Relaxed structures from a DFT study of these cases:
- MoF6 adsorbed on a full inhibitor layer of aniline (bound by aniline → C6H6N* + ½ H2; 4.5 per nm²) on bare TiN(100)
- the reaction MoF6 → MoF5* + F* at a full inhibitor layer of aniline (bound by aniline → C6H6N* + ½ H2; 4.5 per nm²) on bare TiN(100)
- the reaction MoF6 → MoF6* (between the inhibitors) at a full inhibitor layer of aniline (bound by aniline → C6H6N* + ½ H2; 4.5 per nm²) on bare TiN(100)
- the reaction [C6H5N]H* + MoF6 → [C6H5N]MoF5* + HF at a full inhibitor layer of aniline (bound by aniline → C6H6N* + ½ H2; 4.5 per nm²) on bare TiN(100)
- MoF6 adsorbed on a full inhibitor layer of aniline (bound by aniline → C6H6N* + ½ H2; 4.5 per nm²), less one molecule per cell, on bare TiN(100)
- the reaction MoF6 → MoF5* + F* at a full inhibitor layer of aniline (bound by aniline → C6H6N* + ½ H2; 4.5 per nm²), less one molecule per cell, on bare TiN(100)
- the reaction MoF6 → MoF6* (between the inhibitors) at a full inhibitor layer of aniline (bound by aniline → C6H6N* + ½ H2; 4.5 per nm²), less one molecule per cell, on bare TiN(100)
- the reaction [C6H5N]H* + MoF6 → [C6H5N]MoF5* + HF at a full inhibitor layer of aniline (bound by aniline → C6H6N* + ½ H2; 4.5 per nm²), less one molecule per cell, on bare TiN(100)

They can include metastable forms and reference structures, such as a clean host or a free molecule. Learned potentials proposed many of the starting structures, and made any amorphous part.

A slab (C48F6H48MoN88Ti80), relaxed in r2SCAN+rVV10 with the first 80 atoms held:
271
Lattice="13.3585 0 0 0 13.3585 0 0 0 30" pbc="T T F"
N 0 0 6
N 6.679 0 6
Ti 4.676 0.668 6
Ti 11.355 0.668 6
N 2.672 1.336 6
N 9.351 1.336 6
Ti 0.668 2.004 6
Ti 7.347 2.004 6
N 5.343 2.672 6
N 12.023 2.672 6
Ti 3.34 3.34 6
Ti 10.019 3.34 6
N 1.336 4.008 6
N 8.015 4.008 6
Ti 6.011 4.676 6
Ti 12.691 4.676 6
N 4.008 5.343 6
N 10.687 5.343 6
Ti 2.004 6.011 6
Ti 8.683 6.011 6
N 0 6.679 6
N 6.679 6.679 6
Ti 4.676 7.347 6
Ti 11.355 7.347 6
N 2.672 8.015 6
N 9.351 8.015 6
Ti 0.668 8.683 6
Ti 7.347 8.683 6
N 5.343 9.351 6
N 12.023 9.351 6
Ti 3.34 10.019 6
Ti 10.019 10.019 6
N 1.336 10.687 6
N 8.015 10.687 6
Ti 6.011 11.355 6
Ti 12.691 11.355 6
N 4.008 12.023 6
N 10.687 12.023 6
Ti 2.004 12.691 6
Ti 8.683 12.691 6
Ti 0 0 8.112
Ti 6.679 0 8.112
N 4.676 0.668 8.112
N 11.355 0.668 8.112
Ti 2.672 1.336 8.112
Ti 9.351 1.336 8.112
N 0.668 2.004 8.112
N 7.347 2.004 8.112
Ti 5.343 2.672 8.112
Ti 12.023 2.672 8.112
N 3.34 3.34 8.112
N 10.019 3.34 8.112
Ti 1.336 4.008 8.112
Ti 8.015 4.008 8.112
N 6.011 4.676 8.112
N 12.691 4.676 8.112
Ti 4.008 5.343 8.112
Ti 10.687 5.343 8.112
N 2.004 6.011 8.112
N 8.683 6.011 8.112
Ti 0 6.679 8.112
Ti 6.679 6.679 8.112
N 4.676 7.347 8.112
N 11.355 7.347 8.112
Ti 2.672 8.015 8.112
Ti 9.351 8.015 8.112
N 0.668 8.683 8.112
N 7.347 8.683 8.112
Ti 5.343 9.351 8.112
Ti 12.023 9.351 8.112
N 3.34 10.019 8.112
N 10.019 10.019 8.112
Ti 1.336 10.687 8.112
Ti 8.015 10.687 8.112
N 6.011 11.355 8.112
N 12.691 11.355 8.112
Ti 4.008 12.023 8.112
Ti 10.687 12.023 8.112
N 2.004 12.691 8.112
N 8.683 12.691 8.112
Ti 4.712 0.643 10.212
Ti 11.385 0.656 10.222
N 2.68 1.327 10.232
N 9.361 1.333 10.243
Ti 0.663 1.999 10.221
Ti 7.354 2.001 10.223
N 5.339 2.68 10.234
N 12.013 2.679 10.24
Ti 3.305 3.365 10.206
Ti 9.991 3.378 10.227
Ti 6.057 4.687 10.219
Ti 12.728 4.675 10.245
N 4.011 5.346 10.235
Ti 1.966 6.003 10.233
Ti 8.651 6.015 10.229
Ti 4.703 7.333 10.224
Ti 11.37 7.333 10.225
N 9.356 8.014 10.236
Ti 0.657 8.681 10.244
Ti 7.358 8.697 10.231
N 5.335 9.36 10.246
Ti 3.299 10.036 10.232
Ti 10.003 10.027 10.219
Ti 6.049 11.365 10.219
Ti 12.739 11.351 10.233
N 4.007 12.02 10.245
N 10.689 12.023 10.244
Ti 1.96 12.676 10.215
Ti 8.634 12.681 10.223
N 6.68 0.005 10.255
N 1.333 4.004 10.256
N 8.016 4.006 10.253
N 10.688 5.348 10.268
N 6.679 6.692 10.255
N 13.354 6.678 10.273
N 2.672 8.008 10.251
N 12.018 9.354 10.265
N 1.335 10.677 10.262
N 8.017 10.687 10.256
N 13.356 13.357 10.259
Ti 2.675 1.331 12.2
Ti 9.349 1.346 12.231
Ti 5.347 2.666 12.218
Ti 12.039 2.677 12.224
Ti 4.011 5.357 12.222
Ti 2.665 8.013 12.241
Ti 5.344 9.353 12.226
Ti 10.691 12.021 12.217
N 4.66 0.684 12.297
N 11.338 0.669 12.334
N 0.672 1.982 12.288
N 7.355 2.003 12.3
N 3.346 3.335 12.271
N 10.029 3.344 12.333
N 5.993 4.674 12.344
N 8.669 6.011 12.274
N 4.666 7.355 12.347
N 11.355 7.353 12.25
Ti 9.347 8.051 12.293
N 0.671 8.648 12.319
N 7.346 8.722 12.332
N 3.343 10.014 12.346
N 10.025 10.037 12.285
N 5.984 11.356 12.335
Ti 4.009 12.022 12.251
N 2.028 12.7 12.312
N 8.699 12.712 12.328
N 12.705 4.648 12.383
Ti 10.659 5.362 12.37
N 2.017 6.015 12.367
Ti 13.338 6.628 12.43
Ti 12.029 9.332 12.362
N 12.69 11.365 12.371
Ti 6.635 0.032 12.541
Ti 13.349 0.005 12.547
Ti 8.024 3.991 12.543
Ti 6.66 6.675 12.527
Ti 1.413 3.975 12.569
Ti 1.365 10.665 12.565
Ti 8.005 10.687 12.602
H 3.879 13.018 14.244
H 10.019 2.075 14.331
H 4.366 3.358 14.283
F 10.644 5.781 14.298
F 9.465 7.909 14.255
F 11.838 9.102 14.33
N 6.521 0.178 14.49
N 0.084 0.26 14.505
N 1.665 3.698 14.48
N 8.012 3.878 14.498
N 6.79 6.745 14.474
N 1.292 10.484 14.494
N 8.169 10.938 14.51
H 8.748 11.778 14.474
H 3.683 9.23 14.588
H 0.706 1.039 14.714
H 4.22 5.981 14.704
N 13.017 6.772 14.714
H 7.72 7.095 14.705
H 0.408 10.894 14.796
H 11.673 11.59 14.794
H 7.379 0.541 14.907
H 0.778 3.894 14.946
H 7.403 4.603 14.873
H 0.262 7.582 14.878
C 3.928 3.024 15.213
C 4.306 12.813 15.223
C 9.527 2.141 15.299
H 11.727 4.428 15.343
C 2.551 3.202 15.427
C 8.531 3.116 15.512
Mo 11.057 7.52 15.483
C 3.133 9.245 15.523
C 5.647 13.147 15.481
C 4.789 5.984 15.633
C 6.128 6.4 15.629
H 6.48 9.131 15.569
C 1.875 9.866 15.581
C 12.055 12.018 15.719
C 13.002 13.057 15.681
C 13.24 5.905 15.822
C 7.921 10.698 15.844
H 5.83 2.53 16.027
H 2.4 12.278 16.01
C 12.417 4.793 16.087
H 10.82 0.67 16.153
C 4.772 2.62 16.233
C 3.438 12.465 16.246
C 10.033 1.385 16.349
F 10.112 8.948 16.256
C 7.019 9.731 16.295
H 9.261 12.254 16.458
F 10.04 6.406 16.593
H 1.473 7.115 16.614
H 4.706 8.316 16.609
C 2.08 2.926 16.722
C 3.73 8.764 16.677
C 8.081 3.283 16.84
H 3.119 5.346 16.79
C 4.151 5.661 16.815
C 0.801 6.288 16.813
F 12.262 8.082 16.799
C 1.23 9.909 16.831
C 8.594 11.474 16.802
C 6.061 13.124 16.824
C 0.146 0.16 16.915
H 0.916 0.918 16.904
H 1.028 3.065 16.921
C 6.799 6.465 16.868
H 7.837 6.779 16.885
H 0.246 10.345 16.892
H 10.953 10.649 16.924
C 11.632 11.486 16.931
H 7.331 4.037 17.039
H 7.066 0.09 17.06
C 12.381 4.233 17.361
C 4.289 2.388 17.51
C 9.562 1.554 17.645
H 11.686 3.424 17.553
C 3.889 12.373 17.554
C 2.928 2.541 17.744
C 6.829 9.549 17.657
C 5.211 12.706 17.83
C 8.583 2.519 17.876
C 3.099 8.851 17.911
C 4.82 5.729 18.029
C 6.151 6.134 18.046
H 6.125 8.808 18.003
C 1.83 9.416 17.973
C 0.775 5.71 18.067
C 12.1 11.992 18.137
C 13.05 13.01 18.117
C 8.428 11.261 18.154
H 4.962 2.096 18.304
H 3.211 12.067 18.342
C 13.205 4.714 18.368
H 9.968 0.958 18.452
C 7.54 10.289 18.595
H 2.518 2.365 18.733
H 1.466 6.067 18.823
H 3.589 8.474 18.801
H 5.582 12.67 18.849
H 8.206 2.684 18.88
H 4.309 5.461 18.946
H 1.294 9.475 18.914
H 8.983 11.868 18.862
H 0.1 0.041 19.043
H 6.697 6.195 18.981
H 11.76 11.564 19.073
H 13.151 4.298 19.367
H 7.388 10.115 19.653

A slab (C48F6H48MoN88Ti80, net moment 1.9 μB), relaxed in r2SCAN+rVV10 with the first 80 atoms held:
271
Lattice="13.3585 0 0 0 13.3585 0 0 0 30" pbc="T T F"
N 0 0 6
N 6.679 0 6
Ti 4.676 0.668 6
Ti 11.355 0.668 6
N 2.672 1.336 6
N 9.351 1.336 6
Ti 0.668 2.004 6
Ti 7.347 2.004 6
N 5.343 2.672 6
N 12.023 2.672 6
Ti 3.34 3.34 6
Ti 10.019 3.34 6
N 1.336 4.008 6
N 8.015 4.008 6
Ti 6.011 4.676 6
Ti 12.691 4.676 6
N 4.008 5.343 6
N 10.687 5.343 6
Ti 2.004 6.011 6
Ti 8.683 6.011 6
N 0 6.679 6
N 6.679 6.679 6
Ti 4.676 7.347 6
Ti 11.355 7.347 6
N 2.672 8.015 6
N 9.351 8.015 6
Ti 0.668 8.683 6
Ti 7.347 8.683 6
N 5.343 9.351 6
N 12.023 9.351 6
Ti 3.34 10.019 6
Ti 10.019 10.019 6
N 1.336 10.687 6
N 8.015 10.687 6
Ti 6.011 11.355 6
Ti 12.691 11.355 6
N 4.008 12.023 6
N 10.687 12.023 6
Ti 2.004 12.691 6
Ti 8.683 12.691 6
Ti 0 0 8.112
Ti 6.679 0 8.112
N 4.676 0.668 8.112
N 11.355 0.668 8.112
Ti 2.672 1.336 8.112
Ti 9.351 1.336 8.112
N 0.668 2.004 8.112
N 7.347 2.004 8.112
Ti 5.343 2.672 8.112
Ti 12.023 2.672 8.112
N 3.34 3.34 8.112
N 10.019 3.34 8.112
Ti 1.336 4.008 8.112
Ti 8.015 4.008 8.112
N 6.011 4.676 8.112
N 12.691 4.676 8.112
Ti 4.008 5.343 8.112
Ti 10.687 5.343 8.112
N 2.004 6.011 8.112
N 8.683 6.011 8.112
Ti 0 6.679 8.112
Ti 6.679 6.679 8.112
N 4.676 7.347 8.112
N 11.355 7.347 8.112
Ti 2.672 8.015 8.112
Ti 9.351 8.015 8.112
N 0.668 8.683 8.112
N 7.347 8.683 8.112
Ti 5.343 9.351 8.112
Ti 12.023 9.351 8.112
N 3.34 10.019 8.112
N 10.019 10.019 8.112
Ti 1.336 10.687 8.112
Ti 8.015 10.687 8.112
N 6.011 11.355 8.112
N 12.691 11.355 8.112
Ti 4.008 12.023 8.112
Ti 10.687 12.023 8.112
N 2.004 12.691 8.112
N 8.683 12.691 8.112
Ti 4.713 0.643 10.213
Ti 11.383 0.656 10.226
N 2.681 1.326 10.231
N 9.361 1.332 10.244
Ti 0.663 1.999 10.22
Ti 7.355 2.001 10.226
N 5.34 2.679 10.235
N 12.014 2.68 10.241
Ti 3.307 3.364 10.2
Ti 9.991 3.376 10.225
Ti 6.056 4.686 10.218
Ti 12.728 4.679 10.245
N 4.011 5.347 10.233
Ti 1.963 6.004 10.23
Ti 8.651 6.016 10.227
Ti 4.702 7.333 10.222
Ti 11.371 7.332 10.225
N 9.356 8.014 10.242
Ti 0.654 8.678 10.244
Ti 7.357 8.697 10.228
N 5.335 9.36 10.245
Ti 3.298 10.037 10.232
Ti 10.004 10.025 10.22
Ti 6.049 11.365 10.22
Ti 12.739 11.351 10.233
N 4.007 12.02 10.245
N 10.689 12.022 10.246
Ti 1.961 12.677 10.214
Ti 8.635 12.681 10.226
N 6.681 0.005 10.256
N 1.333 4.003 10.255
N 8.016 4.006 10.252
N 10.688 5.348 10.271
N 6.679 6.692 10.252
N 13.354 6.678 10.275
N 2.671 8.008 10.252
N 12.018 9.354 10.268
N 1.334 10.676 10.261
N 8.017 10.687 10.255
N 13.357 13.357 10.259
Ti 2.673 1.33 12.2
Ti 9.345 1.345 12.237
Ti 5.343 2.665 12.225
Ti 12.041 2.677 12.224
Ti 4.013 5.361 12.218
Ti 2.663 8.014 12.241
Ti 5.343 9.352 12.226
Ti 10.693 12.022 12.218
N 4.661 0.683 12.298
N 11.338 0.668 12.334
N 0.673 1.985 12.29
N 7.354 2.004 12.307
N 3.349 3.334 12.251
N 10.032 3.346 12.323
N 5.991 4.674 12.339
N 8.665 6.01 12.267
N 4.665 7.356 12.344
N 11.356 7.353 12.253
Ti 9.34 8.051 12.316
N 0.67 8.645 12.318
N 7.342 8.721 12.328
N 3.342 10.014 12.344
N 10.025 10.035 12.285
N 5.983 11.354 12.335
Ti 4.009 12.023 12.255
N 2.027 12.701 12.312
N 8.698 12.709 12.333
N 12.71 4.647 12.377
Ti 10.653 5.365 12.387
N 2.016 6.015 12.365
Ti 12.031 9.327 12.381
N 12.692 11.367 12.368
Ti 6.636 0.029 12.549
Ti 8.021 3.994 12.546
Ti 13.34 6.617 12.48
Ti 6.659 6.674 12.529
Ti 13.352 0.009 12.553
Ti 1.428 3.972 12.575
Ti 1.364 10.669 12.567
Ti 8.005 10.687 12.609
H 4.506 3.48 14.228
F 9.392 7.902 14.248
H 3.86 13.053 14.233
H 10 2.011 14.266
F 10.625 5.759 14.279
F 11.876 9.135 14.319
N 6.513 0.139 14.493
N 0.085 0.277 14.508
N 1.777 3.683 14.462
N 8.061 3.888 14.496
N 6.779 6.722 14.468
N 1.295 10.479 14.488
N 8.167 10.914 14.516
H 8.752 11.75 14.493
H 3.711 9.281 14.592
H 0.685 1.072 14.72
H 4.176 6.079 14.672
N 13.046 6.689 14.695
H 7.712 7.062 14.71
H 0.399 10.866 14.788
H 11.73 11.563 14.771
H 7.38 0.471 14.918
H 7.514 4.65 14.892
H 0.286 7.485 14.931
H 0.901 3.862 14.963
C 4.081 3.064 15.132
H 11.825 4.252 15.068
C 9.504 2.065 15.233
C 4.279 12.812 15.207
C 2.701 3.186 15.372
C 8.575 3.093 15.486
Mo 11.048 7.533 15.486
H 6.483 9.084 15.546
C 3.148 9.263 15.519
C 5.628 13.106 15.474
C 4.742 6.019 15.601
C 6.099 6.372 15.613
C 1.877 9.854 15.572
C 12.083 12.001 15.702
C 12.997 13.068 15.68
C 13.21 5.762 15.766
C 7.924 10.645 15.846
H 6.01 2.607 15.903
C 12.447 4.585 15.886
H 10.713 0.496 16.024
H 2.358 12.308 15.98
C 4.953 2.656 16.127
C 3.401 12.463 16.221
C 9.975 1.25 16.254
F 10.095 8.936 16.307
C 7.024 9.67 16.281
H 9.276 12.177 16.482
F 10.084 6.352 16.625
H 4.721 8.34 16.606
C 2.262 2.862 16.667
H 3.034 5.443 16.737
C 3.737 8.769 16.671
C 8.178 3.268 16.829
C 4.083 5.696 16.772
H 1.286 7.002 16.775
F 12.298 8.037 16.813
C 1.214 9.859 16.813
C 8.603 11.399 16.815
C 6.04 13.035 16.815
C 0.097 0.195 16.921
H 0.837 0.983 16.925
H 1.213 2.987 16.891
C 0.666 6.117 16.854
C 6.77 6.374 16.853
H 7.823 6.641 16.881
H 0.218 10.266 16.867
H 11.002 10.595 16.885
C 11.654 11.456 16.906
C 12.366 3.916 17.102
H 7.487 4.068 17.061
H 7.053 13.328 17.06
H 11.716 3.053 17.18
C 4.498 2.368 17.402
C 3.848 12.327 17.527
C 9.542 1.418 17.562
C 6.84 9.462 17.64
C 3.137 2.471 17.662
C 8.646 2.448 17.838
C 5.179 12.616 17.812
C 3.088 8.817 17.897
C 4.754 5.695 17.988
C 6.102 6.038 18.019
H 6.14 8.713 17.977
C 1.807 9.354 17.953
C 0.594 5.434 18.056
C 12.084 11.978 18.119
C 12.995 13.03 18.115
H 5.194 2.077 18.177
C 13.085 4.357 18.206
C 8.441 11.164 18.164
H 9.922 0.776 18.346
H 3.162 12.019 18.306
C 7.552 10.187 18.589
H 2.75 2.257 18.653
H 3.573 8.428 18.784
H 5.548 12.544 18.829
H 8.311 2.622 18.855
H 4.228 5.429 18.897
H 1.201 5.773 18.889
H 1.256 9.379 18.886
H 9.001 11.754 18.881
H 0.009 0.08 19.049
H 6.646 6.047 18.957
H 11.742 11.54 19.049
H 12.992 3.849 19.158
H 7.404 9.992 19.644

A slab (C48H48N88Ti80), relaxed in r2SCAN+rVV10 with the first 80 atoms held:
264
Lattice="13.3585 0 0 0 13.3585 0 0 0 27.5" pbc="T T F"
N 0 0 6
N 6.679 0 6
Ti 4.676 0.668 6
Ti 11.355 0.668 6
N 2.672 1.336 6
N 9.351 1.336 6
Ti 0.668 2.004 6
Ti 7.347 2.004 6
N 5.343 2.672 6
N 12.023 2.672 6
Ti 3.34 3.34 6
Ti 10.019 3.34 6
N 1.336 4.008 6
N 8.015 4.008 6
Ti 6.011 4.676 6
Ti 12.691 4.676 6
N 4.008 5.343 6
N 10.687 5.343 6
Ti 2.004 6.011 6
Ti 8.683 6.011 6
N 0 6.679 6
N 6.679 6.679 6
Ti 4.676 7.347 6
Ti 11.355 7.347 6
N 2.672 8.015 6
N 9.351 8.015 6
Ti 0.668 8.683 6
Ti 7.347 8.683 6
N 5.343 9.351 6
N 12.023 9.351 6
Ti 3.34 10.019 6
Ti 10.019 10.019 6
N 1.336 10.687 6
N 8.015 10.687 6
Ti 6.011 11.355 6
Ti 12.691 11.355 6
N 4.008 12.023 6
N 10.687 12.023 6
Ti 2.004 12.691 6
Ti 8.683 12.691 6
Ti 0 0 8.112
Ti 6.679 0 8.112
N 4.676 0.668 8.112
N 11.355 0.668 8.112
Ti 2.672 1.336 8.112
Ti 9.351 1.336 8.112
N 0.668 2.004 8.112
N 7.347 2.004 8.112
Ti 5.343 2.672 8.112
Ti 12.023 2.672 8.112
N 3.34 3.34 8.112
N 10.019 3.34 8.112
Ti 1.336 4.008 8.112
Ti 8.015 4.008 8.112
N 6.011 4.676 8.112
N 12.691 4.676 8.112
Ti 4.008 5.343 8.112
Ti 10.687 5.343 8.112
N 2.004 6.011 8.112
N 8.683 6.011 8.112
Ti 0 6.679 8.112
Ti 6.679 6.679 8.112
N 4.676 7.347 8.112
N 11.355 7.347 8.112
Ti 2.672 8.015 8.112
Ti 9.351 8.015 8.112
N 0.668 8.683 8.112
N 7.347 8.683 8.112
Ti 5.343 9.351 8.112
Ti 12.023 9.351 8.112
N 3.34 10.019 8.112
N 10.019 10.019 8.112
Ti 1.336 10.687 8.112
Ti 8.015 10.687 8.112
N 6.011 11.355 8.112
N 12.691 11.355 8.112
Ti 4.008 12.023 8.112
Ti 10.687 12.023 8.112
N 2.004 12.691 8.112
N 8.683 12.691 8.112
Ti 4.709 0.647 10.217
Ti 11.381 0.652 10.222
N 2.679 1.332 10.242
N 9.359 1.327 10.248
Ti 0.664 1.997 10.229
Ti 7.35 1.994 10.223
N 5.336 2.678 10.242
N 12.012 2.679 10.241
Ti 3.307 3.363 10.234
Ti 9.985 3.363 10.244
Ti 6.054 4.68 10.226
Ti 12.728 4.681 10.229
N 4.008 5.342 10.245
Ti 1.963 6.001 10.219
Ti 8.64 6.009 10.231
Ti 4.707 7.321 10.222
Ti 11.379 7.325 10.223
N 2.68 8.009 10.233
N 9.359 8.012 10.242
Ti 0.672 8.686 10.218
Ti 7.352 8.69 10.217
N 5.336 9.359 10.234
N 12.018 9.36 10.243
Ti 3.302 10.046 10.215
Ti 9.993 10.041 10.22
Ti 6.055 11.369 10.215
Ti 12.743 11.369 10.236
N 4.009 12.024 10.238
Ti 1.962 12.685 10.217
Ti 8.64 12.677 10.235
N 6.681 0.003 10.256
N 13.357 0.004 10.264
N 1.336 4.001 10.255
N 8.015 4.003 10.26
N 10.683 5.345 10.251
N 6.679 6.683 10.254
N 13.357 6.685 10.253
N 1.336 10.684 10.255
N 8.017 10.685 10.27
N 10.688 12.023 10.254
Ti 2.669 1.347 12.22
Ti 9.346 1.335 12.236
Ti 5.351 2.662 12.225
Ti 12.031 2.663 12.225
Ti 2.671 8.021 12.205
Ti 9.357 8.04 12.222
Ti 5.347 9.349 12.207
Ti 12.042 9.341 12.223
Ti 4.011 12.028 12.232
Ti 10.684 12.017 12.242
N 4.66 0.681 12.309
N 11.335 0.667 12.338
N 0.673 1.992 12.308
N 7.351 1.982 12.283
N 5.995 4.665 12.334
N 12.677 4.675 12.319
Ti 4.004 5.339 12.251
Ti 10.674 5.365 12.268
N 2.018 6.03 12.337
N 8.69 6.029 12.348
N 4.672 7.365 12.324
N 11.34 7.363 12.325
N 0.677 8.676 12.283
N 7.341 8.68 12.268
N 3.345 10.019 12.314
N 10.046 10.021 12.34
N 5.986 11.358 12.327
N 2.03 12.698 12.313
N 3.341 3.338 12.37
N 10.02 3.343 12.361
N 12.702 11.356 12.389
N 8.688 12.676 12.402
Ti 1.347 3.995 12.542
Ti 8.017 3.98 12.529
Ti 6.659 6.685 12.502
Ti 13.35 6.676 12.468
Ti 13.346 13.356 12.545
Ti 6.645 0.006 12.56
Ti 1.381 10.666 12.573
Ti 8.015 10.678 12.576
H 3.984 6.546 14.321
H 3.864 13.007 14.286
N 6.519 0.166 14.514
N 0.059 0.271 14.513
H 10.127 2.455 14.485
N 7.793 3.771 14.49
N 1.109 4.02 14.48
H 11.264 5.035 14.516
N 6.669 6.693 14.495
N 13.255 6.848 14.467
H 7.462 9.195 14.476
H 4.031 9.728 14.467
N 7.884 10.121 14.476
N 1.447 10.468 14.517
H 0.629 1.085 14.736
H 0.405 4.735 14.665
H 11.735 11.549 14.746
H 3.346 2.62 14.825
H 6.952 4.253 14.797
H 0.617 7.47 14.829
H 7.391 0.502 14.919
H 7.62 6.664 14.86
H 0.559 10.804 14.894
C 11.144 5.881 15.202
C 4.393 6.255 15.284
C 12.196 6.81 15.34
H 9.018 12.399 15.325
C 4.278 12.922 15.287
C 9.605 2.442 15.437
C 3.553 9.602 15.428
C 8.353 3.085 15.54
C 5.781 6.371 15.501
C 5.623 13.252 15.525
C 2.2 9.955 15.561
C 2.778 2.787 15.735
C 1.578 3.512 15.666
C 12.135 11.922 15.686
C 13.019 13.018 15.676
C 8.164 10.476 15.775
H 9.284 5.154 15.957
C 10.063 5.893 16.077
H 2.454 5.956 16.121
C 8.74 11.706 16.113
H 2.371 12.432 16.092
C 3.518 5.985 16.323
C 3.407 12.633 16.323
C 12.127 7.706 16.425
H 5.36 9.009 16.388
H 11.237 1.501 16.456
C 4.31 9.225 16.525
C 10.255 1.949 16.561
H 12.949 8.397 16.567
H 7.465 8.602 16.572
C 7.734 3.083 16.809
H 13.309 4.319 16.829
C 6.235 6.152 16.817
C 7.871 9.577 16.821
H 11.097 10.46 16.84
C 0.141 0.114 16.923
H 0.823 0.957 16.945
H 6.746 3.521 16.907
C 0.887 3.768 16.869
C 1.642 9.861 16.852
C 11.776 11.302 16.873
C 6.029 13.307 16.875
H 4.242 1.87 16.986
C 3.292 2.386 16.956
H 7.299 6.208 17.013
H 0.618 10.177 17.001
H 7.043 0.247 17.097
C 10.002 6.809 17.117
C 11.053 7.705 17.293
C 8.959 12.036 17.441
C 3.986 5.782 17.613
C 3.846 12.617 17.638
H 9.405 12.993 17.673
C 9.671 2.052 17.818
C 5.355 5.86 17.846
H 9.168 6.809 17.807
C 3.744 9.14 17.789
C 8.393 2.596 17.924
C 2.397 9.452 17.937
C 5.169 12.964 17.902
C 2.608 2.651 18.138
C 1.399 3.341 18.083
H 11.022 8.416 18.111
C 8.089 9.917 18.143
C 12.264 11.758 18.092
C 13.126 12.854 18.102
H 3.296 5.569 18.418
H 3.163 12.361 18.438
C 8.627 11.16 18.466
H 4.346 8.844 18.638
H 10.196 1.694 18.695
H 5.747 5.694 18.844
H 7.901 2.644 18.89
H 7.842 9.206 18.925
H 1.929 9.404 18.915
H 5.538 12.981 18.922
H 0.853 3.558 18.994
H 11.968 11.274 19.014
H 0.161 13.231 19.04
H 3.018 2.329 19.087
H 8.798 11.436 19.5
